Relaxed structures: P6/mmm YB2(11-20) on F-43m GaN(110)

2 cells of YB2(11-20) on 3 of GaN(110), with [1-100] along [1-1-2]; the film is strained by +0.9% and −3.5% in the plane and +0.4% along its normal. The learned potential PET-MAD placed the film on the substrate, for up to three pairs of terminations. DFT then relaxed up to 6 Å on each side of the interface, with the rest of the substrate held and the rest of the film rigid, and the same atoms of each slab alone.

The interface (28 B, 36 Ga, 36 N and 14 Y atoms), relaxed in r2SCAN+rVV10:
114
Lattice="3.1795 4.4965 0 -6.359 4.4965 0 0 0 43.2" pbc="T T F"
N -3.177 3.362 6.958
N 0.003 3.362 6.958
N -3.177 7.858 6.958
Ga -1.588 2.466 7.186
Ga 1.592 2.466 7.186
Ga -1.588 6.962 7.186
Ga 0.002 0.015 8.516
Ga -3.177 4.512 8.516
Ga 0.002 4.512 8.516
N -4.768 5.612 8.556
N -1.588 5.612 8.556
N 1.591 5.612 8.556
N -3.179 3.382 10.14
N 0.001 3.382 10.14
N -3.179 7.878 10.14
Ga -1.589 2.258 10.167
Ga 1.591 2.258 10.167
Ga -1.589 6.754 10.167
Ga 0 0 11.733
N -1.59 1.124 11.733
Ga -3.179 4.497 11.733
Ga 0 4.497 11.733
N -4.769 5.621 11.733
N -1.59 5.621 11.733
Ga -1.59 2.248 13.323
Ga 1.59 2.248 13.323
N -3.179 3.372 13.323
N 0 3.372 13.323
Ga -1.59 6.745 13.323
N -3.179 7.869 13.323
Ga 0 0 14.913
N -1.59 1.124 14.913
Ga -3.179 4.497 14.913
Ga 0 4.497 14.913
N -4.769 5.621 14.913
N -1.59 5.621 14.913
Ga -1.59 2.248 16.503
Ga 1.59 2.248 16.503
N -3.179 3.372 16.503
N 0 3.372 16.503
Ga -1.59 6.745 16.503
N -3.179 7.869 16.503
Ga 0 0 18.092
N -1.59 1.124 18.092
Ga -3.179 4.497 18.092
Ga 0 4.497 18.092
N -4.769 5.621 18.092
N -1.59 5.621 18.092
Ga 1.576 2.237 19.695
Ga -1.589 2.258 19.653
N -3.17 3.395 19.681
N 0 3.373 19.687
Ga -1.569 6.75 19.69
N -3.181 7.839 19.659
Ga 3.15 4.454 21.244
Ga -3.158 4.56 21.248
N 1.591 5.611 21.192
Ga 0.024 4.487 21.291
N -4.807 5.589 21.289
N -1.538 5.65 21.312
Ga -1.621 2.269 22.754
N -3.129 3.495 22.837
N -3.208 7.735 22.77
N -0.011 3.321 22.884
Ga -4.82 6.615 22.945
Ga -1.498 6.832 22.885
N 1.526 5.52 24.117
Ga 2.936 4.277 24.346
Ga -0.002 4.404 24.488
Ga -2.948 4.618 24.465
N -4.884 5.469 24.624
N -1.459 5.889 24.601
B -4.937 6.252 26.002
Y -1.518 1.468 26.227
B 2.252 3.24 26.225
Y -4.717 3.43 26.153
B -1.137 5.35 26.19
B -2.191 4.013 26.404
B 0.636 0.955 27.735
Y 0.083 3.604 27.705
B 2.73 3.997 27.777
B -0.478 6.213 27.801
B -2.645 3.212 27.85
Y -3.124 5.849 27.882
Y -1.516 1.333 29.43
B 1.138 1.743 29.415
B 2.169 3.219 29.445
B -1.009 5.424 29.439
Y -4.728 3.599 29.452
B -2.048 3.947 29.463
B 0.585 0.955 31.086
B -2.594 3.203 31.086
Y 0.06 3.585 31.086
B 2.715 3.965 31.086
Y -3.119 5.833 31.086
B -0.465 6.214 31.086
B 1.127 1.72 32.71
B 2.174 3.201 32.708
B -2.053 3.968 32.71
B -1.006 5.45 32.708
Y -1.527 1.338 32.77
Y -4.707 3.586 32.77
B 0.57 0.932 34.417
B -2.609 3.181 34.417
Y 0.065 3.584 34.361
B 2.732 3.989 34.417
Y -3.115 5.833 34.361
B -0.448 6.238 34.417
B 1.175 1.782 35.809
B 2.131 3.133 35.808
B -2.004 4.03 35.809
B -1.048 5.381 35.808
Y -1.523 1.337 36.269
Y -4.702 3.586 36.269

The strained slab of P6/mmm YB2(11-20) alone (28 B and 14 Y atoms), relaxed in r2SCAN+rVV10:
42
Lattice="3.1795 4.4965 0 -6.359 4.4965 0 0 0 24" pbc="T T F"
Y -1.5 1.341 6.84
Y -4.678 3.59 6.84
B 1.208 1.8 7.293
B 2.15 3.131 7.293
B -1.971 4.048 7.292
B -1.03 5.379 7.293
B 0.602 0.941 8.681
B -2.578 3.19 8.681
Y 0.09 3.59 8.733
B 2.757 3.989 8.681
Y -3.09 5.838 8.733
B -0.423 6.238 8.681
Y -1.5 1.341 10.316
Y -4.68 3.59 10.316
B 1.156 1.727 10.384
B 2.202 3.205 10.385
B -2.023 3.975 10.384
B -0.978 5.453 10.384
B 0.614 0.96 12
B -2.566 3.208 12
Y 0.089 3.59 12.001
B 2.743 3.97 12.001
Y -3.091 5.838 12.001
B -0.436 6.219 12.001
B 1.155 1.725 13.625
B 2.203 3.207 13.623
B -2.024 3.973 13.625
B -0.977 5.455 13.623
Y -1.499 1.343 13.685
Y -4.678 3.591 13.685
B 0.599 0.938 15.332
B -2.581 3.186 15.332
Y 0.094 3.59 15.275
B 2.76 3.994 15.332
Y -3.086 5.838 15.275
B -0.419 6.243 15.332
B 1.204 1.787 16.724
B 2.16 3.138 16.723
B -1.976 4.035 16.724
B -1.019 5.386 16.723
Y -1.494 1.342 17.183
Y -4.674 3.591 17.183
